Relaxed structures: amorphous Al39Ba25Zr20Si16 oxide

A learned potential made each cell by melting and quenching, and DFT then relaxed it at 0 K.

A cell of the glass, with its volume free (Al16Ba10O62Si6Zr8), relaxed in r2SCAN+rVV10:
102
Lattice="11.362 0 0 0 11.362 0 0 0 11.362" pbc="T T T"
Al 4.849 9.901 0.339
Ba 10.728 10.497 0.294
O 3.022 3.703 0.401
O 8.66 4.45 0.443
O 6.534 7.237 0.429
O 6.538 10.309 0.493
O 11.079 1.802 0.634
Zr 9.228 2.432 0.618
O 8.286 0.629 0.705
Al 1.47 2.494 0.72
O 2.542 1.093 0.92
O 5.291 1.834 0.9
Si 5.318 6.283 1.082
O 5.888 4.794 1.442
Al 7.452 8.104 1.729
Ba 2.217 8.649 1.734
O 8.82 9.161 1.656
O 4.106 10.494 1.794
Al 4.019 0.907 1.871
O 1.061 3.331 2.275
O 1.074 6.012 2.328
O 4.673 7.09 2.288
Zr 7.704 10.817 2.339
O 8.39 2.724 2.428
Zr 8.061 4.721 2.449
O 8.061 6.684 2.469
O 0.181 9.777 2.736
O 6.473 9.04 2.853
Si 0.426 4.648 3.007
O 10.136 4.817 2.979
Ba 10.292 7.476 3.216
O 6.446 0.432 3.538
O 9.247 11.352 3.548
O 3.838 1.267 3.594
Al 5.068 8.36 3.733
O 3.217 8.117 4.014
Ba 3.465 5.456 4.064
O 7.244 4.854 4.438
Zr 10.913 10.577 4.404
Al 5.012 0.309 4.501
O 0.886 4.541 4.581
O 5.766 7.123 4.795
O 4.644 9.971 4.841
Ba 1.733 1.985 4.912
Ba 7.772 2.1 4.893
Al 2.962 9.406 5.16
O 1.599 10.494 5.168
Si 6.941 6.181 5.406
O 10.202 9.058 5.411
O 8.368 7.006 5.593
O 10.776 0.807 5.852
O 5.381 0.985 6.106
O 3.341 3.191 6.495
Al 9.035 8.339 6.523
O 3.293 5.946 6.603
Ba 10.711 5.391 6.724
O 3.174 8.708 6.791
O 6.433 5.739 6.876
O 1.047 7.258 6.954
O 8.792 1.922 7.228
O 8.022 9.609 7.219
Si 10.225 1.212 7.31
Si 2.599 7.246 7.274
Zr 4.627 2.096 7.61
Al 2.954 4.527 7.58
O 6.496 3.13 7.689
Ba 5.363 9.866 7.653
O 9.927 7.733 7.889
Ba 0.769 9.667 7.871
O 11.284 2.184 7.997
O 3.29 0.673 8.104
Al 5.984 4.761 8.204
O 9.914 11.231 8.238
O 1.396 4.501 8.338
Al 8.039 2.87 8.496
O 8.902 4.377 8.519
Si 8.496 10.41 8.571
O 4.303 4.323 8.685
O 2.927 7.176 8.889
O 7.226 11.32 8.979
Al 0.524 3.249 9.22
O 5.819 7.642 9.196
Al 9.824 7.915 9.625
O 5.061 2.104 9.743
O 8.941 9.443 9.785
O 6.532 5.027 9.865
Al 4.273 7.38 9.967
Zr 2.819 0.616 10.104
O 8.73 6.632 10.145
Al 6.977 6.712 10.111
O 1.541 10.594 10.109
O 1.592 2.325 10.215
O 8 2.29 10.171
Al 9.196 4.889 10.167
O 10.847 4.211 10.301
O 4.668 11.019 10.346
O 11.272 7.958 10.55
Zr 6.507 0.765 10.784
Ba 1.4 5.917 10.889
Zr 4.807 3.669 11.095
O 4.335 5.986 11.147
O 3.93 8.547 11.171

A cell of the glass, with its volume free (Al14Ba10O59Si6Zr8), relaxed in r2SCAN+rVV10:
97
Lattice="11.2111 0 0 0 11.2111 0 0 0 11.2111" pbc="T T T"
Si 1.978 5.188 0.415
Ba 5.187 3.242 0.458
O 5.604 0.529 0.552
O 7.596 5.939 0.566
O 8.475 2.293 0.717
Al 8.719 7.352 0.723
O 0.949 9.295 0.955
O 10.738 0.537 1.056
O 2.137 6.698 1.144
O 4.664 8.303 1.086
Al 8.855 0.685 1.258
O 10.274 6.73 1.267
O 1.456 4.17 1.563
O 7.65 8.154 1.833
Al 3.47 7.402 2.048
Ba 9.625 4.211 2.132
Al 0.35 10.446 2.134
Ba 6.009 10.159 2.548
O 6.307 4.131 2.593
Zr 6.523 6.518 2.582
O 4.489 6.173 2.719
O 8.121 0.446 2.788
O 10.19 10.061 3.088
O 1.752 10.621 3.248
O 2.665 8.12 3.425
Zr 1.908 4.413 3.565
O 8.106 5.901 3.633
O 3.872 3.629 3.664
Ba 10.253 7.592 3.707
O 0.135 5.337 3.818
Si 5.51 3.611 3.912
O 6.132 7.935 4.082
O 1.036 2.916 4.342
Si 2.09 9.363 4.31
O 5.727 2.032 4.352
Zr 8.915 10.865 4.465
Ba 3.014 1.374 4.695
O 9.287 3.54 4.825
O 6.76 10.622 5.019
O 10.393 0.88 5.15
O 5.947 4.659 5.107
O 3.39 9.847 5.192
O 0.865 8.979 5.267
Ba 4.124 6.659 5.438
O 8.701 9.049 5.365
Al 6.906 8.766 5.451
Zr 7.888 5.348 5.57
Al 6.354 1.106 5.749
Si 9.548 2.183 5.717
O 1.936 5.059 5.653
Zr 11.173 4.564 5.773
O 9.742 6.072 5.839
O 8.13 1.385 5.94
O 7.201 7.097 6.461
O 4.845 0.351 6.582
Al 4.215 9.942 6.74
O 10.545 2.759 6.87
O 5.638 8.906 6.87
O 5.897 2.459 7.107
Ba 10.567 8.051 7.222
O 2.847 2.171 7.333
O 8.155 4.208 7.367
Ba 0.786 0.738 7.614
O 2.783 7.139 7.572
Al 4.44 1.653 7.731
O 11.023 5.251 7.82
O 2.987 9.781 8.025
Al 6.964 3.208 8.251
Zr 6.987 8.049 8.331
Ba 2.292 4.668 8.43
Al 9.398 5.05 8.402
Si 2.541 8.287 8.641
O 8.346 9.492 8.565
O 8.39 6.515 8.829
O 1.009 8.346 9.244
O 4.809 1.107 9.33
O 7.644 1.859 9.257
O 6.267 4.242 9.486
O 10.703 10.782 9.737
O 6.086 6.918 9.811
O 5.847 9.465 9.814
O 10.495 2.115 10.038
O 8.895 4.357 9.956
Al 7.336 5.538 10.048
O 3.42 8.084 9.991
Al 9.253 9.869 10.025
Zr 6.455 0.21 10.087
Al 8.876 2.643 10.281
O 1.573 1.018 10.453
O 0.853 5.668 10.539
Al 5.034 8.064 10.6
Si 0.018 0.833 10.665
O 9.607 8.312 10.71
O 3.287 4.671 10.88
Ba 3.219 10.61 10.941
O 8.287 10.847 11.133
Zr 0.42 7.611 11.183

A cell of the glass, with its volume free (Al16Ba9O61Si7Zr7), relaxed in r2SCAN+rVV10:
100
Lattice="11.3665 0 0 0 11.3665 0 0 0 11.3665" pbc="T T T"
O 5.85 6.966 0.079
O 3.051 3.125 0.315
Al 1.345 3.092 0.66
Ba 9.732 4.941 0.701
Si 6.702 3.834 0.8
O 2.4 9.51 0.791
O 8.077 3.043 0.866
O 7.326 9.215 0.898
Al 4.166 9.457 0.968
O 5.501 2.769 1.133
Zr 9.264 9.05 1.329
O 0.966 4.548 1.539
O 4.047 5.349 1.493
O 1.29 7.193 1.511
Ba 7.246 0.601 1.579
O 1.065 1.662 1.633
O 11.319 9.473 1.607
Al 4.022 3.621 1.717
Al 5.382 6.474 1.674
Si 1.378 8.775 1.867
O 4.629 10.864 1.898
O 6.609 4.989 1.973
O 4.378 8.019 1.962
O 8.986 7.212 2.171
Al 1.081 5.879 2.649
O 8.976 10.371 2.926
O 2.003 8.732 3.43
O 3.796 3.38 3.459
O 10.92 5.951 3.461
Si 9.405 6.491 3.545
O 5.753 6.671 3.506
Si 4.452 11.046 3.49
Zr 1.001 1.535 3.601
O 10.373 1.531 3.834
O 8.515 5.137 3.765
Al 6.758 5.224 3.805
O 0.526 10.839 3.828
O 3.062 0.485 3.91
O 2.428 5.934 3.85
Zr 3.858 7.544 3.921
O 5.828 0.335 4.026
Al 10.136 11.135 4.001
O 4.208 9.617 4.313
O 1.21 3.355 4.436
Al 2.669 4.284 4.449
O 9.017 7.504 4.725
Ba 7.266 9.407 4.877
Zr 2.06 10.244 5.028
O 6.241 4.405 5.276
Ba 5.046 2.132 5.579
Ba 10.28 3.764 5.595
O 9.633 10.704 5.621
O 4.438 7.272 5.812
O 1.084 0.778 5.929
O 3.065 4.388 6.212
O 10.828 6.507 6.376
Al 9.081 6.909 6.391
O 0.808 9.42 6.439
O 8.454 5.346 6.704
O 3.31 10.87 6.68
Al 7.006 4.486 6.915
O 8.027 8.221 6.964
Zr 10.753 0.004 7.133
Al 2.2 0.703 7.293
O 9.795 1.685 7.338
Zr 4.139 6.089 7.396
Zr 0.53 7.715 7.404
O 7.112 2.821 7.506
O 2.327 7.017 7.531
O 3.036 2.202 7.62
Si 2.395 3.719 7.603
O 0.8 3.815 7.794
O 5.927 5.235 8.095
Al 8.561 2.352 8.438
O 1.18 0.089 8.537
O 9.948 7.688 8.592
Al 8.276 8.351 8.644
O 3.236 4.515 8.727
O 9.86 10.586 8.789
Ba 3.269 9.296 8.854
O 9.435 3.679 9.142
O 4.503 6.962 9.17
Al 11.122 3.992 9.262
O 7.984 1.049 9.535
O 7.278 7.334 9.606
O 0.846 8.121 9.575
O 7.586 9.741 9.567
Ba 4.882 2.619 9.743
Al 6.04 6.095 9.804
Si 8.657 10.97 9.822
O 11.233 5.721 9.882
Si 10.837 7.319 9.941
O 0.399 3.053 10.582
O 6.355 4.507 10.698
Al 6.516 8.564 10.844
O 4.964 9.498 10.78
Ba 2.575 6.026 10.865
Ba 0.46 11.346 11.025
O 9.957 7.733 11.184
O 9.265 10.856 11.331

A cell of the glass, with its volume free (Al14Ba10O59Si6Zr8), relaxed in r2SCAN+rVV10:
97
Lattice="11.2794 0 0 0 11.2794 0 0 0 11.2794" pbc="T T T"
O 1.11 7.577 0.052
O 1.604 0.746 0.318
Ba 1.737 4.031 0.318
O 5.134 4.866 0.358
Al 10.827 6.954 0.502
Al 5.407 3.146 0.691
O 10.675 5.204 0.784
O 4.68 7.39 0.799
Ba 7.133 8.556 0.815
O 3.842 2.474 1.04
Al 0.065 0.862 1.072
O 7.823 5.647 1.179
Si 4.479 5.971 1.459
Ba 2.915 9.315 1.494
O 6.118 0.362 1.743
O 10.304 7.639 2.003
O 0.011 10.635 1.99
O 6.512 3.435 2.066
O 3.101 5.468 2.066
O 11.115 1.954 2.379
Si 6.995 4.977 2.38
O 8.397 9.862 2.592
O 5.622 5.853 2.705
O 5.352 9.323 2.917
Ba 8.336 1.288 3.099
Zr 10.131 9.311 3.122
Si 5.431 10.936 3.084
O 3.842 0.086 3.285
Ba 10.447 5.427 3.455
Ba 4.102 3.644 3.703
Zr 0.476 0.58 3.844
O 7.821 5.064 3.775
O 1.199 9.429 3.847
O 2.151 2.1 4
O 6.176 0.233 4.412
O 10.154 10.957 4.501
Al 3.162 0.806 4.711
O 1.522 4.546 4.681
O 10.539 7.979 4.834
O 7.054 2.806 5.034
O 1.806 7.124 5.015
Ba 5.054 7.827 4.963
O 10.934 2.192 5.057
Si 0.82 8.468 5.089
Al 1.203 2.91 5.283
Al 7.09 4.524 5.327
O 1.775 0.228 5.566
O 5.397 4.999 5.574
Si 1.638 5.708 5.827
O 4.143 1.673 5.855
Zr 6.304 1.397 6.218
O 7.989 5.318 6.571
O 0.226 5.566 6.635
O 0.963 9.064 6.573
O 7.78 0.27 6.744
O 2.912 5.446 6.738
Ba 10.65 0.44 6.986
O 1.529 2.824 7.055
Al 4.575 5.183 7.124
O 4.052 9.149 7.122
Ba 9.482 7.408 7.456
O 6.927 9.021 7.55
Al 2.376 9.374 7.614
O 5.171 6.703 7.743
Zr 3.016 1.4 7.806
O 7.034 2.965 7.815
O 5.132 1.214 8.095
Al 7.874 4.473 8.093
Al 5.378 8.452 8.094
Zr 0.204 4.159 8.239
O 2.075 11.012 8.278
O 9.589 9.724 8.523
Zr 7.844 10.591 8.544
O 4.827 4.193 8.558
O 9.558 4.664 8.646
O 8.905 1.158 8.924
Al 5.685 2.676 8.928
O 1.938 8.307 8.908
O 11.091 2.538 9.434
O 0.865 5.462 9.456
O 3.036 2.153 9.623
O 7.215 5.305 9.554
O 5.565 8.114 9.793
Zr 5.203 6.171 9.856
Al 1.86 6.897 9.863
Si 9.69 1.913 10.093
Ba 0.242 9.903 10.141
O 3.28 5.987 10.152
O 7.026 10.669 10.404
O 9.607 7.083 10.499
O 5.966 2.138 10.636
Zr 8.954 5.13 10.795
O 8.914 3.107 10.875
O 4.211 11.127 11.128
Al 5.869 0.36 11.237
O 10.096 0.766 11.177
Al 3.193 1.25 11.156

A cell of the glass, with its volume free (Al16Ba10O62Si6Zr8), relaxed in r2SCAN+rVV10:
102
Lattice="11.5208 0 0 0 11.5208 0 0 0 11.5208" pbc="T T T"
Al 8.872 2.066 0.016
Al 7.389 7.417 0.062
O 5.66 7.622 0.323
O 8.53 0.296 0.39
O 1.227 4.563 0.451
O 4.199 0.731 0.604
O 1.594 8.13 0.595
O 8.204 8.188 1.388
Zr 3.89 7.985 1.492
O 1.278 10.784 1.674
O 9.056 2.198 1.869
Si 8.417 0.678 1.983
Ba 10.529 9.266 2.08
Zr 1.308 5.425 2.172
O 11.337 6.69 2.334
O 6.857 0.723 2.449
Ba 6.85 3.815 2.52
O 3.04 6.516 2.503
Zr 4.775 0.8 2.601
O 5.369 8.385 2.849
O 3.164 9.505 3.006
O 9.284 11.353 3.035
Si 2.055 10.75 3.103
O 2.726 0.666 3.335
Zr 7.405 7.961 3.279
O 4.823 2.51 3.39
O 0.638 4.29 3.603
O 7.605 6.11 3.561
Ba 10.994 2.023 3.86
O 9.112 8.531 4.273
Al 4.807 9.368 4.285
O 1.01 10.325 4.301
O 5.021 11.133 4.274
Ba 10.095 5.912 4.447
O 8.314 2.788 4.473
Ba 1.761 7.703 4.677
O 6.549 9.079 4.922
Ba 7.671 0.16 5.068
O 3.958 8.45 5.55
Ba 3.744 1.785 5.697
Al 9.746 9.059 5.841
Si 7.872 3.354 5.899
O 6.414 4.066 6.043
O 10.289 10.717 6.007
Al 0.545 10.852 5.999
O 1.12 1.004 6.06
O 11.117 8.037 6.078
O 10.976 3.205 6.43
O 8.882 4.562 6.365
Al 6.702 8.932 6.627
O 7.916 2.128 6.969
O 4.319 5.65 6.969
Al 4.024 7.483 7.032
Al 0.819 2.358 7.131
O 2.176 3.494 7.121
O 8.416 8.756 7.063
O 11.093 5.777 7.168
O 2.209 6.781 7.221
O 1.316 9.817 7.22
Si 10.264 4.426 7.252
O 6.41 10.51 7.327
O 5.877 7.609 7.358
Al 2.759 5.066 7.629
Zr 6.318 5.429 7.592
O 3.824 11.215 7.667
Zr 0.325 7.59 8.005
O 8.027 6.153 8.178
Si 5.333 11.297 8.241
Al 2.603 10.02 8.42
O 5.804 1.29 8.49
O 3.824 8.632 8.464
Al 7.268 2.247 8.603
Al 8.511 7.714 8.556
O 0.303 1.837 8.728
O 9.955 3.996 8.769
O 6.675 3.884 8.988
O 10.134 8.064 9.024
O 3.187 4.67 9.336
Al 10.319 2.406 9.368
O 5.37 6.233 9.443
O 8.696 1.641 9.506
O 1.549 8.757 9.535
O 0.739 6.303 9.63
O 5.406 10.562 9.745
Ba 9.034 10.569 9.71
Zr 5.2 8.325 9.942
O 7.4 8.297 9.938
O 2.577 11.163 9.98
Si 4.213 5.441 10.306
Al 1.783 7.284 10.569
Ba 2.014 2.561 10.708
Al 6.74 4.404 10.716
O 3.44 6.762 10.934
Al 4.128 11.066 10.907
Ba 10.372 5.36 11.036
O 10.498 2.627 11.082
O 11.009 10.221 11.106
O 5.033 4.505 11.318
O 7.724 5.753 11.292
Zr 1.338 10.011 11.282
O 3.892 9.401 11.422
O 7.452 3.058 11.485

A cell of the glass, with its volume free (Al16Ba10O62Si6Zr8), relaxed in r2SCAN+rVV10:
102
Lattice="11.3043 0 0 0 11.3043 0 0 0 11.3043" pbc="T T T"
O 7.746 9.194 0.228
Al 0.785 6.553 0.29
O 2.542 6.757 0.323
O 3.577 11.142 0.342
O 11.049 7.97 0.482
Zr 4.594 6.092 0.789
Ba 1.105 0.057 0.908
Al 4.334 9.717 1.042
Al 11.23 4.139 1.086
O 1.092 2.861 1.343
O 9.598 3.603 1.315
O 8.164 0.18 1.371
O 3.448 4.448 1.451
Si 7.48 10.006 1.618
Ba 9.019 6.723 1.7
O 5.881 10.264 1.741
O 0.302 5.687 1.823
O 6.445 6.747 1.823
Ba 6 1.769 2.378
Al 2.455 3.398 2.357
O 3.404 9.229 2.425
O 3.267 1.841 2.687
O 8.301 9.303 2.841
O 4.31 6.431 2.899
Si 5.788 6.967 3.285
Ba 1.963 6.99 3.378
O 7.381 3.628 3.497
O 1.539 11.137 3.458
Ba 9.567 2.31 3.726
Si 2.846 0.749 3.783
O 1.847 3.964 3.874
O 5.805 8.48 3.883
Al 4.29 9.435 3.91
O 9.097 5.603 4.095
O 4.131 11.211 4.28
O 7.464 0.296 4.371
O 6.505 6.047 4.449
Al 8.499 10.164 4.367
Si 7.701 4.876 4.467
O 10.117 10.884 4.737
O 2.138 1.53 5.088
O 3.592 8.531 5.202
O 0.791 8.79 5.196
Si 1.644 3.177 5.271
Zr 0.693 10.721 5.326
O 0.084 3.052 5.617
O 8.469 9.134 5.826
Al 7.006 0.755 6.021
O 7.779 4.339 6.025
Ba 10.328 6.882 5.993
O 6.004 2.201 6.064
O 1.793 6.569 6.09
O 2.762 3.677 6.319
Al 2.286 8.393 6.336
Ba 6.004 7.905 6.513
Al 6.347 3.717 6.846
O 8.551 0.848 6.877
O 2.11 10.194 6.886
O 6.08 10.835 6.89
Ba 3.898 1.1 6.985
O 5.069 4.971 7.187
Zr 2.969 5.51 7.328
Zr 9.414 10.288 7.252
O 11.242 0.095 7.353
Ba 10.049 2.694 7.742
O 3.168 7.761 7.798
O 10.665 8.75 7.867
O 7.447 6.083 8.228
O 1.46 4.608 8.329
O 10.065 5.553 8.366
Al 1.322 10.783 8.372
O 6.582 3.327 8.596
Al 6.005 10.464 8.608
O 6.606 8.871 8.821
O 4.288 10.411 8.963
Al 0.309 5.526 9.172
Si 8.708 5.928 9.209
O 8.959 10.168 9.161
O 2.077 0.815 9.257
Zr 5.767 5.263 9.284
O 3.76 5.914 9.326
O 6.836 0.43 9.551
O 0.869 7.08 9.693
O 1.403 9.559 9.681
O 4.521 1.815 9.759
Al 6.232 2.102 9.844
Zr 2.892 7.972 9.799
Al 3.634 0.318 9.996
O 8.896 7.378 9.977
Zr 10.627 8.865 9.975
O 9.583 2.016 10.247
Al 7.205 8.13 10.239
O 8.451 4.78 10.314
Ba 2.721 3.503 10.409
O 6.206 6.737 10.583
Zr 8.672 0.273 10.669
O 0.205 4.877 10.788
O 5.233 4.402 10.977
O 10.431 10.606 11.037
Al 8.682 3.267 11.166
O 4.35 8.412 11.166
O 7.197 2.351 11.295
